Relaxed structures from a DFT study of Ir(111) under a methylated silica monolayer that faces it with 4 hydroxyl groups per Si8O12 cell

They can include metastable forms and reference structures, such as a clean host or a free molecule. Learned potentials proposed many of the starting structures, and made any amorphous part.

A slab (C4H16Ir52O16Si8), relaxed in r2SCAN+rVV10 with the first 26 atoms held:
96
Lattice="9.4881 2.3477 0 -6.7772 7.0431 0 0 0 30" pbc="T T F"
Ir 0 0 7.5
Ir -1.355 2.348 7.5
Ir 1.355 2.348 7.5
Ir 4.066 2.348 7.5
Ir 6.777 2.348 7.5
Ir -2.711 4.695 7.5
Ir 0 4.695 7.5
Ir 2.711 4.695 7.5
Ir 5.422 4.695 7.5
Ir -4.066 7.043 7.5
Ir -1.355 7.043 7.5
Ir 1.355 7.043 7.5
Ir 4.066 7.043 7.5
Ir 0 1.565 9.713
Ir 2.711 1.565 9.713
Ir 5.422 1.565 9.713
Ir -1.355 3.913 9.713
Ir 1.355 3.913 9.713
Ir 4.066 3.913 9.713
Ir 6.777 3.913 9.713
Ir -5.422 6.261 9.713
Ir -2.711 6.261 9.713
Ir 0 6.261 9.713
Ir 2.711 6.261 9.713
Ir 5.422 6.261 9.713
Ir 1.355 8.608 9.713
Ir 1.354 0.786 11.879
Ir -2.715 3.126 11.904
Ir 0.001 3.129 11.883
Ir 2.711 3.133 11.882
Ir 5.425 3.137 11.936
Ir 8.122 3.125 11.91
Ir -4.067 5.474 11.88
Ir -1.353 5.474 11.871
Ir 1.359 5.48 11.874
Ir 4.071 5.476 11.909
Ir -2.71 7.827 11.886
Ir -0.001 7.831 11.898
Ir 2.708 7.829 11.886
Ir -2.713 4.72 14.048
Ir -1.356 7.021 14.046
Ir -1.332 2.349 14.051
Ir 1.355 2.347 14.069
Ir 4.039 2.337 14.058
Ir 6.792 2.334 14.121
Ir 0.005 4.701 14.063
Ir 2.693 4.687 14.066
Ir 5.409 4.709 14.128
Ir -6.76 7.042 14.067
Ir -4.077 7.039 14.066
Ir 1.368 7.027 14.059
Ir 4.061 7.06 14.061
H -1.184 3.863 16.071
H -2.848 7.489 16.14
O 6.622 2.137 16.408
H 5.736 1.73 16.529
O 5.531 4.973 16.452
H 6.446 5.321 16.599
O -1.559 3.706 16.972
O -2.53 7.728 17.042
O 3.151 5.449 17.534
O 1.612 7.534 17.642
Si 7.604 1.889 17.706
O 8.69 3.075 17.749
Si 4.651 4.953 17.833
O 0.484 5.18 17.8
O 1.818 1.314 18.038
Si 1.798 6.034 18.223
Si -0.675 4.163 18.261
Si -3.555 7.602 18.298
O 4.57 3.462 18.437
Si 0.348 1.338 18.739
O -3.951 6.078 18.664
O 5.445 5.843 18.934
O 6.627 1.887 19.009
O -0.014 2.894 19.009
O -1.719 4.817 19.312
O 4.075 1.184 19.542
Si 5.161 2.403 19.516
Si -3.335 4.842 19.512
C 1.963 6.007 20.063
H 3.183 8.755 20.186
C 0.339 0.434 20.347
H 1.947 4.973 20.419
H 2.898 6.461 20.397
H 1.133 6.539 20.535
H 8.875 2.931 20.862
H 1.141 0.779 21.004
C 5.341 3.118 21.2
H 6.066 3.933 21.187
C -3.67 5.008 21.314
H -4.737 5.022 21.541
H 4.391 3.516 21.561
H -3.236 5.941 21.68
H 5.687 2.365 21.91
H -3.216 4.186 21.87

A slab (C4H16Ir52O16Si8), relaxed in r2SCAN+rVV10 with the first 26 atoms held:
96
Lattice="9.4881 2.3477 0 -6.7772 7.0431 0 0 0 30" pbc="T T F"
Ir 0 0 7.5
Ir -1.355 2.348 7.5
Ir 1.355 2.348 7.5
Ir 4.066 2.348 7.5
Ir 6.777 2.348 7.5
Ir -2.711 4.695 7.5
Ir 0 4.695 7.5
Ir 2.711 4.695 7.5
Ir 5.422 4.695 7.5
Ir -4.066 7.043 7.5
Ir -1.355 7.043 7.5
Ir 1.355 7.043 7.5
Ir 4.066 7.043 7.5
Ir 0 1.565 9.713
Ir 2.711 1.565 9.713
Ir 5.422 1.565 9.713
Ir -1.355 3.913 9.713
Ir 1.355 3.913 9.713
Ir 4.066 3.913 9.713
Ir 6.777 3.913 9.713
Ir -5.422 6.261 9.713
Ir -2.711 6.261 9.713
Ir 0 6.261 9.713
Ir 2.711 6.261 9.713
Ir 5.422 6.261 9.713
Ir 1.355 8.608 9.713
Ir 1.358 0.781 11.895
Ir -2.714 3.132 11.88
Ir -0.004 3.129 11.878
Ir 2.712 3.126 11.878
Ir 5.424 3.13 11.883
Ir 8.13 3.129 11.886
Ir -4.064 5.486 11.903
Ir -1.354 5.479 11.892
Ir 1.353 5.48 11.898
Ir 4.069 5.481 11.879
Ir -2.716 7.823 11.904
Ir 0.007 7.821 11.912
Ir 2.707 7.823 11.909
Ir 2.731 4.687 14.039
Ir -1.359 2.348 14.069
Ir 1.362 2.368 14.051
Ir 4.069 2.359 14.066
Ir 6.77 2.361 14.07
Ir 9.478 2.355 14.054
Ir -2.702 4.686 14.07
Ir -0.013 4.68 14.061
Ir 5.429 4.695 14.067
Ir -4.063 7.037 14.115
Ir -1.36 7.038 14.066
Ir 1.356 7.044 14.116
Ir 4.08 7.031 14.057
H -0.038 1.892 16.152
H 2.754 3.902 16.349
O 1.496 6.873 16.354
H 1.998 6.043 16.527
O -4.229 7.214 16.534
H 1.837 0.85 16.57
O 0.39 1.815 17.038
O 2.783 4.506 17.12
O 7.243 1.984 17.527
Si 0.697 7.44 17.673
O 5.288 3.795 17.869
Si -4.193 6.366 17.933
O -0.737 6.744 17.875
O -2.923 5.374 17.963
O -0.523 4.128 18.052
O 3.951 7.835 18.109
Si -0.308 2.547 18.312
Si 3.791 4.161 18.355
Si 6.624 3.128 18.52
Si -1.397 5.412 18.531
O -1.754 1.945 18.684
O 1.619 7.039 18.951
O 3.254 2.915 19.217
O -4.144 7.419 19.172
O 3.766 5.477 19.298
Si 3.214 7.005 19.297
O 0.712 2.246 19.537
Si 2.255 1.812 19.841
H 5.568 1.564 20.097
C 6.262 2.402 20.181
C -1.409 5.49 20.375
H 7.18 2.038 20.648
H -2.035 6.312 20.731
H 5.813 3.146 20.842
H -1.805 4.56 20.791
H -0.398 5.632 20.762
C 3.475 7.732 20.967
H 3.089 8.752 21.001
H -4.954 5.413 21.231
C 2.504 1.72 21.661
H 2.95 7.143 21.722
H 3.532 1.435 21.895
H 1.837 0.995 22.128
H 2.315 2.695 22.114

A slab (C4H16Ir52O16Si8), relaxed in r2SCAN+rVV10 with the first 26 atoms held:
96
Lattice="9.4881 2.3477 0 -6.7772 7.0431 0 0 0 30" pbc="T T F"
Ir 0 0 7.5
Ir -1.355 2.348 7.5
Ir 1.355 2.348 7.5
Ir 4.066 2.348 7.5
Ir 6.777 2.348 7.5
Ir -2.711 4.695 7.5
Ir 0 4.695 7.5
Ir 2.711 4.695 7.5
Ir 5.422 4.695 7.5
Ir -4.066 7.043 7.5
Ir -1.355 7.043 7.5
Ir 1.355 7.043 7.5
Ir 4.066 7.043 7.5
Ir 0 1.565 9.713
Ir 2.711 1.565 9.713
Ir 5.422 1.565 9.713
Ir -1.355 3.913 9.713
Ir 1.355 3.913 9.713
Ir 4.066 3.913 9.713
Ir 6.777 3.913 9.713
Ir -5.422 6.261 9.713
Ir -2.711 6.261 9.713
Ir 0 6.261 9.713
Ir 2.711 6.261 9.713
Ir 5.422 6.261 9.713
Ir 1.355 8.608 9.713
Ir 1.36 0.782 11.898
Ir -2.713 3.129 11.882
Ir -0.004 3.131 11.873
Ir 2.711 3.13 11.887
Ir 5.423 3.128 11.882
Ir 8.132 3.126 11.873
Ir -4.066 5.49 11.911
Ir -1.357 5.483 11.903
Ir 1.353 5.481 11.881
Ir 4.069 5.478 11.881
Ir -2.707 7.819 11.936
Ir -0.003 7.823 11.905
Ir 2.716 7.827 11.886
Ir 1.337 2.362 14.047
Ir -2.722 4.678 14.048
Ir -1.352 2.34 14.063
Ir 9.466 2.345 14.059
Ir 4.071 2.377 14.058
Ir 6.778 2.366 14.065
Ir 0.02 4.685 14.052
Ir 2.711 4.704 14.07
Ir 5.421 4.695 14.067
Ir -4.086 7.038 14.121
Ir -1.333 7.048 14.118
Ir 1.371 7.04 14.062
Ir 4.056 7.029 14.067
H -1.532 3.765 16.071
H 2.47 3.402 16.251
O -4.202 7.289 16.391
H 2.665 1.221 16.518
O -1.166 6.775 16.5
H -1.521 5.856 16.564
O -1.682 4.169 16.96
O 2.562 2.893 17.086
O -4.605 5.004 17.64
Si -4.896 6.583 17.704
O 0.438 8.502 17.676
O -1.536 1.65 17.777
O -6.482 6.821 17.784
Si -0.375 7.133 17.89
O 4.168 4.837 17.99
Si 8.297 2.504 18.307
Si -1.687 3.182 18.251
Si 3.227 3.595 18.399
O 0.611 5.93 18.356
Si 4.879 6.115 18.7
O -4.177 7.271 18.993
O -3.072 3.386 19.064
O -1.487 7.206 19.076
O 4.083 2.453 19.153
O -0.483 3.623 19.235
O 2.095 4.077 19.446
Si 0.633 4.772 19.513
Si -2.827 7.945 19.616
H 2.967 6.849 20.023
C 8.196 2.469 20.151
C 4.004 6.596 20.25
H 7.226 2.863 20.47
H -0.512 0.745 20.594
H 1.52 8.504 20.555
H 4.474 7.467 20.71
H 3.998 5.78 20.975
C 0.379 5.448 21.207
H -0.601 5.917 21.296
C -2.916 7.813 21.447
H 1.138 6.187 21.469
H 2.981 1.294 21.823
H -2.984 6.77 21.765
H 4.744 1.21 21.915
H 0.437 4.638 21.938

A slab (C4H16Ir52O16Si8), relaxed in r2SCAN+rVV10 with the first 26 atoms held:
96
Lattice="9.4881 2.3477 0 -6.7772 7.0431 0 0 0 30" pbc="T T F"
Ir 0 0 7.5
Ir -1.355 2.348 7.5
Ir 1.355 2.348 7.5
Ir 4.066 2.348 7.5
Ir 6.777 2.348 7.5
Ir -2.711 4.695 7.5
Ir 0 4.695 7.5
Ir 2.711 4.695 7.5
Ir 5.422 4.695 7.5
Ir -4.066 7.043 7.5
Ir -1.355 7.043 7.5
Ir 1.355 7.043 7.5
Ir 4.066 7.043 7.5
Ir 0 1.565 9.713
Ir 2.711 1.565 9.713
Ir 5.422 1.565 9.713
Ir -1.355 3.913 9.713
Ir 1.355 3.913 9.713
Ir 4.066 3.913 9.713
Ir 6.777 3.913 9.713
Ir -5.422 6.261 9.713
Ir -2.711 6.261 9.713
Ir 0 6.261 9.713
Ir 2.711 6.261 9.713
Ir 5.422 6.261 9.713
Ir 1.355 8.608 9.713
Ir 1.356 0.782 11.886
Ir -2.718 3.125 11.921
Ir -0.002 3.138 11.905
Ir 2.711 3.131 11.887
Ir 5.422 3.133 11.9
Ir 8.13 3.133 11.887
Ir -4.066 5.476 11.888
Ir -1.352 5.472 11.894
Ir 1.354 5.477 11.885
Ir 4.073 5.476 11.907
Ir -2.712 7.823 11.877
Ir -0.002 7.824 11.881
Ir 2.715 7.83 11.878
Ir 4.045 2.334 14.046
Ir 1.362 7.048 14.038
Ir 0.003 0.004 14.071
Ir -1.345 2.339 14.071
Ir 1.358 2.343 14.069
Ir 6.793 2.341 14.059
Ir -2.714 4.712 14.067
Ir 0.002 4.696 14.103
Ir 2.702 4.689 14.053
Ir 5.418 4.705 14.123
Ir -4.066 7.043 14.07
Ir -1.359 7.05 14.062
Ir 4.058 7.06 14.064
H 5.078 1.41 16.238
H 1.269 8.207 16.18
O 5.249 4.538 16.363
H 0.384 6.039 16.531
H 5.082 3.584 16.56
O 0.161 5.091 16.597
O 4.793 1.921 17.027
O 1.15 7.806 17.069
O 4.865 6.937 17.481
Si 5.457 5.456 17.71
O -3.785 7.119 17.82
Si 0.655 4.44 18.011
O -2.479 3.26 18.106
O 2.269 4.375 18.102
O 0.083 2.937 18.162
Si 4.121 1.134 18.29
O 7.919 3.15 18.258
Si 1.666 8.666 18.347
Si -4.686 5.913 18.443
O 3.263 8.746 18.503
Si -1.31 2.329 18.746
O 4.729 4.65 18.916
O -1.542 7.384 19.137
O 3.5 2.299 19.226
O 0.127 5.366 19.239
Si 3.317 3.914 19.26
O 1.033 7.872 19.617
Si -0.205 6.833 19.859
H -3.084 5.107 20.124
C -4.102 5.501 20.148
C -1.323 2.408 20.588
H 4.742 7.098 20.612
H -4.106 6.391 20.782
H -1.13 3.426 20.936
C 2.772 4.407 20.948
H -0.553 1.756 21.009
H 7.198 4.433 20.98
H 2.625 5.488 21.003
H 1.83 3.925 21.216
H 3.523 4.125 21.69
C -0.484 6.668 21.669
H -1.314 5.99 21.876
H -0.725 7.638 22.108
H 0.404 6.281 22.172

A slab (C4H16Ir52O16Si8), relaxed in r2SCAN+rVV10 with the first 26 atoms held:
96
Lattice="9.4881 2.3477 0 -6.7772 7.0431 0 0 0 30" pbc="T T F"
Ir 0 0 7.5
Ir -1.355 2.348 7.5
Ir 1.355 2.348 7.5
Ir 4.066 2.348 7.5
Ir 6.777 2.348 7.5
Ir -2.711 4.695 7.5
Ir 0 4.695 7.5
Ir 2.711 4.695 7.5
Ir 5.422 4.695 7.5
Ir -4.066 7.043 7.5
Ir -1.355 7.043 7.5
Ir 1.355 7.043 7.5
Ir 4.066 7.043 7.5
Ir 0 1.565 9.713
Ir 2.711 1.565 9.713
Ir 5.422 1.565 9.713
Ir -1.355 3.913 9.713
Ir 1.355 3.913 9.713
Ir 4.066 3.913 9.713
Ir 6.777 3.913 9.713
Ir -5.422 6.261 9.713
Ir -2.711 6.261 9.713
Ir 0 6.261 9.713
Ir 2.711 6.261 9.713
Ir 5.422 6.261 9.713
Ir 1.355 8.608 9.713
Ir 1.356 0.782 11.887
Ir -2.713 3.131 11.888
Ir -0.001 3.131 11.886
Ir 2.718 3.128 11.904
Ir 5.414 3.13 11.894
Ir 8.13 3.133 11.877
Ir -4.071 5.473 11.906
Ir -1.354 5.472 11.879
Ir 1.359 5.479 11.887
Ir 4.066 5.487 11.922
Ir -2.711 7.828 11.885
Ir 0 7.829 11.881
Ir 2.714 7.824 11.9
Ir -0.001 0.026 14.046
Ir -1.354 7.035 14.039
Ir -1.355 2.347 14.07
Ir 1.35 2.348 14.069
Ir 4.066 2.347 14.103
Ir 6.785 2.348 14.063
Ir -2.692 4.694 14.064
Ir 0.002 4.691 14.071
Ir 2.698 4.692 14.071
Ir 5.438 4.69 14.066
Ir 1.341 7.033 14.059
Ir 4.076 7.042 14.123
Ir -4.067 7.055 14.053
H -0.312 6.534 16.183
H 1.404 8.992 16.238
O 4.023 7.277 16.363
H 5.042 1.35 16.532
O 4.333 2.018 16.6
H 3.282 7.901 16.561
O 1.988 8.982 17.027
O -0.596 6.841 17.073
O -3.197 4.057 17.481
Si 4.713 6.635 17.709
O -1.418 2.074 17.822
Si 3.525 1.913 18.016
O 4.064 5.217 18.103
O -4.113 7.589 18.106
O 2.507 3.158 18.17
Si 8.42 2.914 18.29
O 1.48 5.654 18.254
Si -2.021 3.452 18.447
Si -0.103 5.968 18.352
O -0.837 4.548 18.518
Si 2.674 4.672 18.746
O -5.107 5.321 18.917
O 7.174 2.346 19.134
O 0.25 0.518 19.228
O 4.592 1.909 19.242
Si -5.037 6.911 19.263
O -0.465 6.917 19.621
Si -0.747 8.509 19.86
C -2.675 3.146 20.148
H 5.97 4.8 20.12
H -3.015 4.075 20.61
C 2.748 4.654 20.589
H -1.901 2.713 20.786
H 3.533 3.982 20.942
H 1.798 4.316 21.01
H 2.951 5.656 20.974
H -3.327 6.721 21.003
C -4.336 7.134 20.95
H 2.495 1.148 21.219
C 6.031 1.795 21.67
H -4.955 6.625 21.693
H 5.855 2.853 21.874
H 0.217 8.568 22.106
H -1.521 8.261 22.178

A slab (C4H16O16Si8), relaxed in r2SCAN+rVV10 with the first 44 atoms held:
44
Lattice="9.4881 2.3477 0 -6.7772 7.0431 0 0 0 30" pbc="T T F"
Si -0.551 2.531 18.151
H 2.122 6.051 16.263
O 1.705 6.922 16.317
H 2.972 3.417 16.373
H -0.721 0.934 16.608
H 1.555 1.051 16.609
O 2.455 0.723 16.787
O -0.18 1.715 16.781
O 3.084 4.259 16.827
O 7.432 1.865 17.636
Si 0.949 7.305 17.687
O -1.08 4.013 17.799
O 5.415 3.534 17.918
O -0.464 6.569 17.888
O -2.951 5.888 18.089
Si 3.998 4.262 18.179
Si -4.181 6.922 18.161
Si -1.446 5.44 18.494
O -5.539 6.086 18.46
O 4.235 5.806 18.57
Si 6.706 2.9 18.675
O 0.789 2.633 19.043
O 7.789 4.08 18.972
O 1.867 6.946 18.99
Si 3.474 7.084 19.229
O 2.817 0.913 19.409
O 3.238 3.53 19.41
Si 2.187 2.361 19.824
H 5.384 1.415 20.1
C 6.215 2.104 20.261
C -1.276 5.297 20.327
H -0.224 5.2 20.604
H -1.805 4.415 20.697
H 0.267 8.593 20.705
H -1.681 6.174 20.836
H 5.885 2.864 20.973
C 3.832 7.17 21.033
H -4.585 4.945 21.207
H 3.511 6.256 21.537
H 3.318 8.015 21.495
C 1.921 2.412 21.642
H 1.194 1.658 21.947
H 1.545 3.388 21.955
H 2.853 2.219 22.176
